Relaxed structures: Bi3Co on amorphous ZrO2

The learned potential PET-MAD made the oxide and the electrode by melting and quenching. DFT then relaxed the atoms toward forces of 0.1 eV/Å.

A periodic stack of oxide and electrode (Bi31Co10O84Zr42), relaxed in r2SCAN:
167
Lattice="10.5 0 0 0 10.5 0 0 0 27.7128" pbc="T T T"
Zr 7.058 8.321 0.17
Zr 8.339 1.685 0.437
Zr 4.481 10.379 0.465
Zr 4.104 3.249 0.64
O 0.665 5.175 0.703
O 7.531 10.325 0.903
O 7.741 3.657 0.995
O 2.226 2.515 1.228
O 6.294 6.524 1.159
Zr 10.248 6.792 1.179
O 10.118 2.622 1.387
O 5.309 8.802 1.413
O 2.663 10.15 1.387
O 8.505 8.12 1.742
O 5.063 1.488 1.79
O 2.739 7.422 1.797
O 4.455 4.695 1.999
O 0.271 10.461 1.955
Zr 4.601 7.077 2.349
O 9.136 5.57 2.527
O 8.157 1.526 2.618
Zr 8.809 9.889 2.572
Zr 1.21 1.806 2.784
Zr 8.658 3.588 2.876
Zr 1.979 8.879 3.011
O 0.232 7.669 3.113
Zr 6.168 1.185 3.607
O 6.567 3.301 3.818
O 3.921 8.584 3.756
O 7.089 9.902 3.768
O 2.901 2.833 3.889
O 10.466 3.027 3.893
Zr 4.461 4.285 3.989
O 1.833 0.29 4.071
O 5.596 6.172 4.098
O 3.042 5.737 4.174
Zr 9.373 6.559 4.294
O 9.634 10.035 4.495
O 4.578 0.66 4.817
O 8.608 4.559 4.789
O 8.022 7.631 5.298
O 1.798 8.454 5.38
O 7.232 1.341 5.557
O 0.233 5.901 5.559
Zr 3.153 1.978 5.717
Zr 3.983 9.29 5.66
O 4.779 3.268 5.758
Zr 2.289 6.234 5.849
Zr 7.92 9.901 5.769
Zr 0.06 3.689 5.863
Zr 6.109 6.891 5.883
Zr 0.695 10.267 5.921
Zr 7.219 3.471 5.965
O 0.997 1.831 6.075
O 5.991 9.007 6.246
O 2.023 4.295 6.412
O 4.068 7.211 6.376
O 2.818 0.099 6.659
O 6.594 5.221 6.749
O 8.963 3.226 6.926
O 9.526 9.943 6.985
Bi 6.104 0.995 8.943
Bi 3.533 2.55 9.335
Bi 1.862 9.975 9.59
Bi 5.113 8.642 9.896
Bi 0.253 5.604 10.418
Bi 4.906 5.115 10.669
Co 4.111 0.365 10.874
Bi 0.446 8.406 11.748
Bi 6.185 1.837 11.793
Bi 7.971 5.42 11.838
Bi 7.704 8.451 11.777
Co 3.811 2.799 11.888
Bi 1.935 1.057 12.254
Bi 2.337 4.975 12.363
Bi 4.019 8.969 12.81
Co 1.626 9.294 13.889
Bi 4.334 3.153 14.497
Bi 8.825 6.935 14.731
Bi 6.498 10.338 14.855
Bi 9.923 10.36 15.03
Bi 1.526 7.006 15.23
Bi 7.511 3.551 15.307
Bi 0.9 3.156 15.398
Bi 5.243 6.879 15.565
Bi 3.12 10.481 15.664
Co 7.819 8.657 16.424
Co 5.184 4.424 16.521
Co 5.787 1.865 16.607
Co 1.052 9.131 16.611
Co 3.205 2.447 16.664
Co 7.435 5.9 16.672
Co 5.263 9.648 17.071
Bi 9.722 4.678 17.625
Bi 2.967 4.829 17.648
Bi 0.875 1.061 17.81
Bi 7.595 0.403 17.951
Bi 9.825 7.872 18.038
Bi 3.075 8.27 18.075
Bi 6.715 3.922 18.431
Bi 6.433 7.692 18.441
Bi 4.312 1.095 18.643
O 1.257 3.455 20.788
O 2.598 6.367 20.785
O 5.548 3.596 21.245
O 4.098 9.289 21.241
O 8.704 2.154 21.336
O 10.019 6.368 21.298
O 8.027 8.65 21.383
Zr 1.101 5.268 21.583
O 10.426 0.116 21.676
Zr 8.217 0.024 21.81
O 6.377 0.814 21.911
Zr 0.131 2.258 21.911
Zr 3.715 7.473 21.965
Zr 7.221 3.357 22.239
O 3.46 1.935 22.291
Zr 4.533 0.252 22.526
Zr 4.071 3.829 22.626
Zr 8.699 7.116 22.563
O 4.927 6.035 22.669
O 7.71 5.234 22.798
O 10.256 3.982 22.879
O 2.392 5.043 23.187
O 2.229 8.143 23.17
Zr 0.839 9.804 23.314
O 9.986 8.368 23.547
O 0.306 1.411 23.846
O 5.762 3.764 23.768
O 4.824 8.912 23.838
O 7.081 7.709 23.86
O 8.191 10.442 23.858
O 2.735 10.439 23.985
O 8.072 2.591 24.094
Zr 6.142 6.053 24.429
O 5.291 0.94 24.491
O 9.367 6.255 24.552
O 3.512 3.292 24.707
Zr 9.312 4.257 24.71
Zr 6.586 9.502 24.887
O 4.106 6.537 25.143
Zr 3.174 8.388 25.07
Zr 9.361 0.994 25.303
Zr 3.095 1.425 25.329
Zr 2.496 5.201 25.305
O 0.361 9.785 25.383
Zr 6.136 2.636 25.471
O 7.383 4.609 25.538
O 1.594 7.122 25.545
O 0.67 4.441 25.603
Zr 9.962 7.812 25.702
O 8.225 8.912 26.112
O 7.391 1.307 26.307
O 6.397 6.868 26.338
O 9.473 2.864 26.4
O 1.532 1.576 26.535
O 2.996 9.803 26.581
O 5.654 9.477 26.664
O 4.433 1.628 26.9
O 5.581 3.893 27.059
O 2.822 4.204 27.088
O 9.743 0.514 27.285
O 8.863 6.515 27.351
Zr 0.808 3.436 27.502
Zr 7.122 5.271 27.528
O 0.365 8.327 27.635
Zr 1.096 10.21 27.59

A periodic stack of oxide and electrode (Bi31Co10O84Zr42), relaxed in r2SCAN:
167
Lattice="10.5 0 0 0 10.5 0 0 0 27.402" pbc="T T T"
O 8.619 4.32 0.013
Zr 1.65 5.324 0.133
Zr 3.66 8.256 0.096
Zr 7.667 2.401 0.235
O 0.422 0.572 0.302
Zr 1.866 1.998 0.597
O 5.818 1.512 0.695
O 4.771 6.514 0.672
O 8.297 0.517 0.818
O 6.277 4.071 0.974
O 6.564 8.868 1.231
O 2.339 6.922 1.278
O 7.949 6.468 1.354
O 2.128 3.844 1.538
O 0.138 5.768 1.582
O 3.393 1.085 1.737
Zr 4.616 3.23 1.709
O 9.327 8.836 1.681
Zr 9.859 0.438 2.122
Zr 8.929 4.794 2.121
Zr 5.336 10.452 2.055
O 8.692 2.626 2.189
O 4.003 8.814 2.167
Zr 0.588 7.639 2.423
O 0.973 1.739 2.577
Zr 7.582 7.988 2.812
O 0.99 9.637 2.761
Zr 4.03 6.782 2.905
O 3.883 4.73 2.978
O 5.418 2.084 3.116
O 6.064 6.645 3.1
O 6.91 10.001 3.348
Zr 2.416 0.438 3.474
Zr 1.817 3.9 3.733
O 10.263 4.043 3.685
O 9.521 7.151 3.719
O 2.017 7.221 3.835
O 7.688 4.547 3.869
O 9.332 0.649 4.174
O 2.929 2.346 4.271
O 4.275 10.429 4.272
Zr 8.685 2.76 4.406
O 7.336 8.008 4.863
Zr 6.332 5.804 5.029
O 4.385 6.751 4.961
Zr 4.948 2.381 5.15
O 7.021 1.71 5.284
Zr 7.287 10.117 5.327
O 1.749 0.05 5.426
O 2.161 4.829 5.403
O 5.417 4.186 5.685
Zr 2.378 6.79 5.798
Zr 9.17 7.317 5.777
Zr 10.428 0.496 6.004
O 9.934 2.385 5.963
O 9.095 9.432 6.204
Zr 3.949 9.979 6.254
O 7.871 5.972 6.352
O 0.486 7.05 6.421
O 5.885 9.667 6.588
O 4.196 1.404 6.71
O 3.072 8.333 6.912
Bi 8.396 1.228 8.818
Bi 0.995 3.379 8.764
Bi 1.027 10.494 9.055
Bi 7.171 8.708 9.536
Bi 6.367 4.889 9.696
Bi 5.282 1.689 10.009
Bi 10.276 7.619 10.139
Co 10.218 1.839 10.548
Bi 3.192 4.869 10.506
Co 9.319 9.967 10.623
Co 7.609 2.729 10.777
Bi 9.955 4.312 11.149
Co 6.965 0.133 11.206
Bi 1.283 0.253 12.019
Bi 2.387 7.43 12.309
Bi 8.245 8.404 12.547
Co 5.953 2.125 12.63
Bi 3.396 2.653 12.56
Bi 7.107 4.599 12.581
Bi 8.7 1.277 12.745
Bi 5.037 10.154 12.825
Bi 4.896 6.55 14.047
Bi 10.407 6.378 14.45
Co 2.41 6.531 14.951
Bi 5.672 3.028 15.093
Bi 1.905 3.805 15.079
Bi 9.444 9.527 15.487
Bi 2.551 9.038 15.589
Bi 6.248 9.21 15.647
Co 4.047 4.882 15.854
Co 4.552 7.371 16.478
Co 0.409 7.709 16.646
Bi 9.817 5.321 17.526
Bi 6.006 5.417 17.527
Bi 6.006 1.153 17.624
Bi 2.527 6.272 17.709
Bi 3.657 3.19 17.956
Bi 8.768 7.973 18.307
Bi 4.344 9.061 18.459
Bi 1.196 9.516 18.546
Co 0.571 7.129 19.245
O 7.342 2.779 20.379
O 7.491 10.192 20.371
O 4.944 6.251 20.613
Zr 6.352 1.171 20.998
O 0.868 6.839 21.043
O 2.483 4.54 21.167
Zr 4.397 4.442 21.262
O 4.535 2.327 21.379
O 7.345 7.73 21.395
Zr 5.262 8.012 21.504
O 0.034 9.801 21.531
O 0.043 2.987 21.622
O 5.029 10.1 21.692
O 9.22 5.193 21.796
Zr 8.466 3.257 21.899
Zr 8.569 9.422 21.851
Zr 0.791 4.987 22.097
O 2.3 10.386 22.234
O 8.815 1.139 22.3
Zr 1.438 8.389 22.29
O 6.709 4.621 22.434
Zr 0.529 1.142 22.472
O 3.447 7.8 22.509
Zr 7.857 6.339 22.815
Zr 3.888 0.971 22.893
O 6.497 1.799 23.017
O 9.49 7.762 22.983
O 2.168 2.14 23.27
O 4.234 4.788 23.306
O 5.858 7.32 23.431
O 1.487 6.465 23.56
O 7.494 9.685 23.55
O 8.321 3.287 24.018
O 0.644 4.056 24.106
Zr 5.995 3.669 24.187
Zr 3.569 6.495 24.172
O 10.275 0.732 24.319
O 1.162 8.863 24.262
Zr 8.092 1.147 24.436
O 4.276 2.515 24.529
O 4.675 10.442 24.535
O 8.795 5.876 24.606
Zr 10.327 7.303 24.849
Zr 6.002 8.884 24.856
Zr 2.347 3.238 25.016
Zr 9.615 4.095 25.549
O 6.116 5.086 25.533
O 4.269 7.78 25.533
O 6.524 2.312 25.728
O 2.828 5.224 25.73
Zr 0.891 10.19 25.859
O 7.126 10.351 25.91
O 2.352 1.19 25.959
O 9.022 2.126 26.122
O 9.7 8.838 26.05
Zr 4.771 1.254 26.247
O 7 7.715 26.243
O 0.201 5.918 26.28
O 0.971 3.419 26.645
O 1.879 8.76 26.842
O 3.727 2.848 27.174
Zr 6.502 5.909 27.333
Zr 8.084 9.171 27.301
O 4.604 9.986 27.258

A periodic stack of oxide and electrode (Bi31Co10O84Zr42), relaxed in r2SCAN:
167
Lattice="10.5 0 0 0 10.5 0 0 0 27.8195" pbc="T T T"
O 4.573 2.635 0.05
Zr 8.964 9.072 0.316
Zr 7.065 5.812 0.422
Zr 3.701 7.458 0.465
O 4.903 9.123 0.539
O 2.653 0.57 0.612
Zr 9.95 4.154 0.621
O 8.574 2.426 0.695
O 1.204 2.81 0.887
O 0.045 0.037 1.133
Zr 6.479 2.466 1.081
O 0.899 5.352 1.137
O 7.476 7.823 1.145
O 1.976 8.348 1.065
O 5.243 6.407 1.268
O 5.404 0.878 1.686
O 9.959 7.935 1.665
O 8.004 10.228 1.798
O 3.322 4.099 1.91
O 6.381 4.369 1.86
O 8.61 5.42 1.864
Zr 6.082 9.513 2.252
Zr 1.982 10.019 2.25
Zr 1.128 6.826 2.432
Zr 9.356 1.251 2.522
O 3.274 6.949 2.648
O 9.902 3.311 2.741
Zr 4.626 5.261 2.889
O 7.45 2.164 3.032
Zr 1.702 3.16 3.037
Zr 8.454 7.357 3.062
O 3.819 9.676 3.208
O 0.915 1.04 3.294
Zr 7.913 4.132 3.465
O 6.429 8.036 3.585
O 3.286 2.111 3.669
O 1.858 5.035 3.833
O 1.415 8.648 3.81
O 10.251 6.597 3.859
O 5.73 4.05 4.134
O 6.24 0.093 4.15
O 7.782 5.905 4.443
O 9.211 0.963 4.523
Zr 3.458 7.867 4.639
O 8.772 8.613 4.602
Zr 4.203 0.722 4.74
O 4.409 6.066 4.835
Zr 7.313 1.528 5.239
O 0.916 3.024 5.227
Zr 0.666 0.961 5.423
O 8.136 3.49 5.417
Zr 0.088 7.969 5.484
Zr 6.816 8.859 5.593
O 2.539 0.381 5.711
O 4.726 8.99 5.7
Zr 1.377 4.972 5.787
O 1.978 7.081 5.804
O 5.316 2.087 5.854
Zr 4.892 4.19 5.982
O 0.157 9.734 6.316
Zr 8.054 5.536 6.44
O 10.123 6.002 6.447
O 7.369 0.03 6.512
O 3.014 4.398 6.687
O 7.466 7.373 6.762
O 6.302 4.808 7.126
Bi 9.371 1.028 8.692
Bi 2.906 9.508 9.229
Bi 10.263 8.53 9.25
Bi 2.055 2.475 9.388
Bi 9.53 4.391 9.431
Bi 5.322 3.059 9.706
Co 0.906 0.263 10.305
Bi 3.177 5.736 10.502
Bi 6.01 10.397 10.458
Bi 6.921 6.234 10.599
Co 9.888 2.296 10.884
Co 1.041 4.305 11.127
Co 3.348 0.782 11.272
Co 3.433 3.308 11.663
Bi 10.021 6.467 11.655
Bi 9.185 10.287 11.658
Co 5.692 4.42 11.918
Co 5.389 1.892 12.02
Bi 1.985 9.091 12.123
Bi 7.8 3.007 12.235
Bi 1.343 1.953 12.589
Bi 5.099 6.64 13.239
Bi 2.209 5.096 13.398
Bi 4.835 10.249 13.402
Bi 4.771 3.259 14.108
Bi 8.879 0.703 14.94
Bi 9.231 4.626 14.871
Bi 10.315 8.193 15.04
Bi 7.166 7.165 15.711
Bi 1.675 2.109 15.911
Bi 2.615 9.487 15.99
Co 0.331 0.038 16.549
Co 9.765 2.658 16.548
Bi 7.126 2.956 16.677
Co 8.611 9.269 16.722
Bi 6.216 10.274 16.679
Bi 9.745 4.791 18.052
Bi 0.123 8.299 18.14
Bi 6.822 5.781 18.344
Bi 9.432 0.999 18.451
Bi 7.645 8.75 19.117
O 3.174 2.503 21.133
O 2.08 7.857 21.139
O 4.404 9.67 21.066
O 0.856 4.704 21.198
O 0.047 9.993 21.29
O 8.023 5.564 21.364
O 4.092 5.774 21.583
Zr 2.708 4.324 21.741
O 5.924 7.665 21.662
Zr 3.568 0.735 21.916
O 7.791 0.409 22.024
O 8.803 2.824 22.094
Zr 3.794 7.739 22.08
Zr 9.626 4.792 22.181
Zr 6.264 9.606 22.241
Zr 0.677 8.398 22.42
Zr 9.838 0.852 22.526
Zr 6.401 5.847 22.458
O 5.937 3.919 22.733
O 5.352 1.023 22.768
Zr 7.063 2.256 23.007
O 2.318 10.18 23.027
O 10.091 6.772 23.097
O 0.768 2.099 23.291
O 4.666 8.961 23.613
O 2.468 4.427 23.697
O 2.322 7.632 23.804
O 10.228 9.685 23.773
O 7.194 8.852 23.946
O 9.739 4.298 24.167
O 7.569 5.831 24.23
O 4.96 6.365 24.176
O 8.477 1.126 24.41
Zr 0.974 3.395 24.767
O 6.919 2.958 24.893
Zr 2.888 9.438 24.859
Zr 8.728 9.62 25.1
Zr 3.017 6.012 25.224
Zr 9.592 6.154 25.225
Zr 6.045 4.757 25.347
Zr 5.774 8.296 25.43
O 1.028 5.482 25.573
O 4.137 4.372 25.786
O 4.585 10.189 25.784
O 1.575 10.309 26.014
O 3.667 7.85 26.098
O 9.63 8.043 26.103
Zr 8.143 2.125 26.309
O 2.149 2.53 26.253
O 10.144 2.856 26.502
O 6.166 6.536 26.528
O 7.273 9.087 26.532
O 9.327 0.287 26.753
O 8.995 5.457 27.061
O 6.599 1.222 27.189
O 6.872 3.986 27.166
Zr 0.836 1.126 27.291
O 2.979 5.809 27.372
Zr 4.547 0.574 27.596
Zr 2.992 3.78 27.699
